Relaxed crystal structures

K2SeO4 (P21/c), relaxed in r2SCAN+rVV10:
{"group": "P2_1/c", "cell": {"a": 11.419, "b": 4.979, "c": 14.883, "beta": 100.48}, "sites": [["K", "4e", 0.0358, 0.1164, 0.1892], ["K", "4e", 0.1292, 0.7701, 0.5367], ["K", "4e", 0.357, 0.2406, 0.1913], ["K", "4e", 0.4518, 0.768, 0.078], ["Se", "4e", 0.2267, 0.2292, 0.4151], ["Se", "4e", 0.2827, 0.7289, 0.3191], ["O", "4e", 0.0932, 0.3203, 0.4419], ["O", "4e", 0.1529, 0.912, 0.3624], ["O", "4e", 0.1906, 0.4109, 0.2986], ["O", "4e", 0.2267, 0.8179, 0.209], ["O", "4e", 0.292, 0.1209, 0.5204], ["O", "4e", 0.3107, 0.5492, 0.4368], ["O", "4e", 0.3504, 0.049, 0.3645], ["O", "4e", 0.4178, 0.6232, 0.3019]]}

Rb2TeO4 (P21/c), relaxed in r2SCAN+rVV10:
{"group": "P2_1/c", "cell": {"a": 12.196, "b": 5.311, "c": 15.932, "beta": 101.2}, "sites": [["Rb", "4e", 0.0383, 0.1305, 0.1858], ["Rb", "4e", 0.1293, 0.7707, 0.5387], ["Rb", "4e", 0.359, 0.2443, 0.193], ["Rb", "4e", 0.4499, 0.7652, 0.0787], ["Te", "4e", 0.2266, 0.2336, 0.4151], ["Te", "4e", 0.2813, 0.7333, 0.3217], ["O", "4e", 0.0901, 0.3234, 0.4416], ["O", "4e", 0.1547, 0.914, 0.3623], ["O", "4e", 0.1901, 0.4144, 0.3014], ["O", "4e", 0.2252, 0.8227, 0.2089], ["O", "4e", 0.2932, 0.1259, 0.5234], ["O", "4e", 0.3091, 0.5589, 0.4365], ["O", "4e", 0.3477, 0.06, 0.3669], ["O", "4e", 0.4201, 0.6285, 0.3052]]}

Li2SO4 (P21/c), relaxed in r2SCAN+rVV10:
{"group": "P2_1/c", "cell": {"a": 11.663, "b": 4.859, "c": 13.327, "beta": 122.54}, "sites": [["Li", "4e", -0.0853, 0.1238, 0.1922], ["Li", "4e", 0.1134, 0.6319, 0.5768], ["Li", "4e", 0.3899, 0.1875, 0.1809], ["Li", "4e", 0.6139, 0.6953, 0.065], ["S", "4e", 0.1441, 0.1553, 0.4553], ["S", "4e", 0.3476, 0.6896, 0.3032], ["O", "4e", 0.06, 0.0875, 0.9291], ["O", "4e", 0.0921, 0.4845, 0.8394], ["O", "4e", 0.2399, -0.015, 0.7951], ["O", "4e", 0.2898, 0.5779, 0.7173], ["O", "4e", 0.1345, -0.0148, 0.5397], ["O", "4e", 0.2869, 0.2422, 0.5084], ["O", "4e", 0.4298, -0.191, 0.424], ["O", "4e", 0.4375, 0.5181, 0.2809]]}

K2SO4 (P21/m), no spin, relaxed in r2SCAN+rVV10:
{"group": "P2_1/m", "cell": {"a": 5.592, "b": 5.708, "c": 7.495, "beta": 108.42}, "sites": [["K", "2e", 0.1645, 0.25, 0.422], ["K", "2e", 0.3053, 0.25, 0.9823], ["S", "2e", 0.7028, 0.25, 0.7752], ["O", "2e", 0.8239, 0.25, 0.9834], ["O", "2e", 0.8987, 0.25, 0.6794], ["O", "4f", 0.458, 0.5385, 0.279]]}

MgSeO4 (P2/c), no spin, relaxed in r2SCAN+rVV10:
{"group": "P2/c", "cell": {"a": 4.564, "b": 5.401, "c": 4.772, "beta": 93.9}, "sites": [["Mg", "2f", 0.5, 0.6637, 0.25], ["Se", "2e", 0, 0.1635, 0.25], ["O", "4g", 0.2136, 0.8972, 0.4446], ["O", "4g", 0.2466, 0.366, 0.3938]]}

Na2SeO4 (P21/c), relaxed in r2SCAN+rVV10:
{"group": "P2_1/c", "cell": {"a": 10.282, "b": 4.87, "c": 13.358, "beta": 102.03}, "sites": [["Na", "4e", 0.0381, 0.1019, 0.1894], ["Na", "4e", 0.1282, 0.7559, 0.5318], ["Na", "4e", 0.3536, 0.24, 0.1959], ["Na", "4e", 0.4378, 0.7591, 0.0947], ["Se", "4e", 0.2246, 0.2252, 0.4223], ["Se", "4e", 0.2877, 0.7266, 0.3132], ["O", "4e", 0.0777, 0.1597, 0.9441], ["O", "4e", 0.1405, 0.5916, 0.8585], ["O", "4e", 0.1844, 0.0858, 0.7865], ["O", "4e", 0.2318, 0.6491, 0.6932], ["O", "4e", 0.2848, 0.093, 0.5387], ["O", "4e", 0.3206, 0.5408, 0.4476], ["O", "4e", 0.3649, 0.0449, 0.3709], ["O", "4e", 0.4335, 0.6007, 0.2943]]}

K2TeO4 (P21/c), relaxed in r2SCAN+rVV10:
{"group": "P2_1/c", "cell": {"a": 11.677, "b": 5.277, "c": 15.203, "beta": 101.44}, "sites": [["K", "4e", 0.0378, 0.1147, 0.1878], ["K", "4e", 0.1281, 0.764, 0.5353], ["K", "4e", 0.3566, 0.2422, 0.1928], ["K", "4e", 0.4431, 0.7631, 0.0874], ["Te", "4e", 0.2261, 0.2295, 0.4164], ["Te", "4e", 0.2845, 0.7296, 0.3187], ["O", "4e", 0.0839, 0.1721, 0.9418], ["O", "4e", 0.1505, 0.5906, 0.8599], ["O", "4e", 0.1887, 0.0892, 0.7962], ["O", "4e", 0.2278, 0.6696, 0.7013], ["O", "4e", 0.2907, 0.1119, 0.5294], ["O", "4e", 0.3132, 0.5541, 0.4396], ["O", "4e", 0.3541, 0.0558, 0.3675], ["O", "4e", 0.4273, 0.6158, 0.3006]]}

Li2SeO4 (P21/c), relaxed in r2SCAN+rVV10:
{"group": "P2_1/c", "cell": {"a": 9.399, "b": 4.69, "c": 12.371, "beta": 105.79}, "sites": [["Li", "4e", 0.0476, 0.0955, 0.1878], ["Li", "4e", 0.1285, 0.7337, 0.5367], ["Li", "4e", 0.3547, 0.2451, 0.1965], ["Li", "4e", 0.4261, 0.7514, 0.1071], ["Se", "4e", 0.2238, 0.2223, 0.428], ["Se", "4e", 0.2977, 0.7258, 0.3126], ["O", "4e", 0.0635, 0.1351, 0.9387], ["O", "4e", 0.1308, 0.5927, 0.8501], ["O", "4e", 0.1835, 0.0878, 0.7764], ["O", "4e", 0.2424, 0.6124, 0.6846], ["O", "4e", 0.2743, 0.0664, 0.5548], ["O", "4e", 0.3333, 0.5399, 0.4609], ["O", "4e", 0.3852, 0.0412, 0.3862], ["O", "4e", 0.4525, 0.5741, 0.2944]]}

Li2TeO4 (P21/c), relaxed in r2SCAN+rVV10:
{"group": "P2_1/c", "cell": {"a": 9.724, "b": 4.959, "c": 12.88, "beta": 107.99}, "sites": [["Li", "4e", 0.0549, 0.1063, 0.1835], ["Li", "4e", 0.125, 0.7194, 0.5411], ["Li", "4e", 0.3572, 0.2433, 0.1938], ["Li", "4e", 0.4219, 0.7495, 0.1093], ["Te", "4e", 0.2248, 0.2234, 0.4266], ["Te", "4e", 0.3021, 0.7262, 0.3136], ["O", "4e", 0.0572, 0.1209, 0.9356], ["O", "4e", 0.1292, 0.5956, 0.8428], ["O", "4e", 0.1839, 0.099, 0.7757], ["O", "4e", 0.245, 0.5987, 0.6794], ["O", "4e", 0.2733, 0.055, 0.5604], ["O", "4e", 0.3384, 0.553, 0.4627], ["O", "4e", 0.3921, 0.0503, 0.3909], ["O", "4e", 0.4618, 0.5601, 0.2938]]}
